Relaxed structures: In0.4375Ga0.5625Sb/In0.875Ga0.125As0.3125Sb0.6875 on In0.25Al0.75Sb(001)

Each layer is strained to the substrate's lattice, and an alloy is one quasirandom cell.

Bulk In0.875Ga0.125As0.3125Sb0.6875, strained in its (001) plane (5 As, 2 Ga, 14 In and 11 Sb atoms), relaxed in r2SCAN+rVV10:
32
Lattice="8.8459 0 0 0 8.8459 0 0 0 12.8438" pbc="T T T"
In 0.005 4.449 0.789
In 4.424 4.437 0.769
In 0.114 8.82 0.921
In 4.314 8.836 0.903
As 2.241 0.019 2.529
Sb 6.611 0.005 2.494
Sb 2.229 4.407 2.477
Sb 6.623 4.41 2.459
In 2.239 2.137 4.147
In 6.508 6.612 4.129
In 2.327 6.712 4.064
In 6.608 2.227 4.211
As 0.017 2.171 5.637
Sb 0.004 6.664 5.614
As 4.403 2.29 5.733
As 4.408 6.563 5.717
In 0.035 4.338 7.138
Ga 4.395 4.438 7.088
In 8.775 0.073 7.245
In 4.478 8.841 7.164
As 6.609 0.017 8.733
Sb 6.535 4.41 8.665
Sb 2.315 4.498 8.753
Sb 2.223 8.771 8.835
In 6.606 2.122 10.311
In 6.625 6.726 10.29
In 2.237 2.232 10.387
Ga 2.233 6.62 10.362
Sb 0.09 6.664 11.924
Sb 4.344 6.678 11.948
Sb 4.436 2.169 12.043
Sb 8.833 2.179 12.021

A superlattice of the two layers (9 As, 16 Ga, 32 In and 39 Sb atoms), relaxed in r2SCAN:
96
Lattice="8.8459 0 0 0 8.8459 0 0 0 38.2447" pbc="T T T"
Ga 4.418 4.422 0.744
In 0.006 4.333 0.83
Ga 4.437 8.835 0.821
In 8.83 0.08 0.867
Sb 6.514 4.398 2.39
Sb 2.334 4.47 2.365
Sb 2.311 8.783 2.407
Sb 6.532 0.02 2.467
Ga 2.266 6.609 3.92
Ga 6.585 6.605 3.906
In 2.277 2.221 4.021
Ga 6.545 2.237 3.959
Sb 8.842 6.55 5.358
Sb 8.721 2.301 5.483
Sb 4.431 6.625 5.489
Sb 4.533 2.209 5.66
Ga 8.8 4.465 7.021
In 8.805 8.81 7.045
Ga 4.452 4.465 7.055
Ga 4.463 8.793 7.058
Sb 2.211 4.43 8.482
Sb 6.616 4.526 8.596
Sb 2.314 8.844 8.579
Sb 6.528 8.741 8.694
In 2.285 2.246 10.245
In 6.575 2.239 10.244
In 2.267 6.604 10.247
Ga 6.565 6.604 10.239
Sb 8.733 6.623 11.719
Sb 0.005 2.221 11.845
Sb 4.527 6.603 11.945
Sb 4.436 2.239 12.064
In 8.793 4.47 13.487
Ga 4.465 8.807 13.483
In 8.806 8.798 13.453
Ga 4.474 4.461 13.553
Sb 2.282 4.545 15.033
Sb 2.293 8.728 14.996
Sb 6.555 8.838 15.128
Sb 6.565 4.432 15.205
In 2.212 2.203 16.566
Ga 2.244 6.649 16.632
Ga 6.61 2.178 16.664
Ga 6.604 6.669 16.688
Sb 0.025 6.682 18.133
Sb 4.471 2.179 18.194
Sb 8.778 2.17 18.198
Sb 4.399 6.668 18.19
In 4.427 4.411 19.83
In 8.843 4.444 19.821
In 4.339 0.016 19.945
In 0.083 8.831 19.979
Sb 2.219 4.4 21.517
Sb 6.628 4.4 21.519
As 2.242 0.03 21.554
Sb 6.604 0.016 21.577
In 2.327 6.717 23.098
In 2.236 2.138 23.199
In 6.505 6.606 23.189
In 6.612 2.233 23.29
As 0.024 2.173 24.707
Sb 0.01 6.664 24.665
As 4.399 2.289 24.797
As 4.401 6.568 24.772
Ga 4.393 4.441 26.147
In 0.039 4.344 26.205
In 4.474 8.842 26.241
In 8.784 0.068 26.307
Sb 6.536 4.415 27.73
As 6.617 0.017 27.801
Sb 2.318 4.501 27.822
Sb 2.22 8.774 27.918
In 6.615 2.126 29.381
Ga 2.236 6.615 29.44
In 6.633 6.727 29.364
In 2.233 2.242 29.469
Sb 0.094 6.656 31.01
Sb 4.351 6.678 31.022
Sb 4.442 2.17 31.112
Sb 8.833 2.196 31.112
In 4.439 4.436 32.687
In -0.001 4.456 32.754
In 0.128 8.821 32.837
In 4.312 8.837 32.821
Sb 6.619 0.003 34.395
Sb 2.258 4.408 34.414
Sb 6.603 4.412 34.426
As 2.245 0.017 34.456
In 2.355 6.716 36.005
In 2.264 2.134 36.082
In 6.592 2.191 36.145
In 6.484 6.644 36.07
As 0.019 2.19 37.537
Sb 0.005 6.647 37.522
As 4.413 2.178 37.71
As 4.414 6.659 37.706
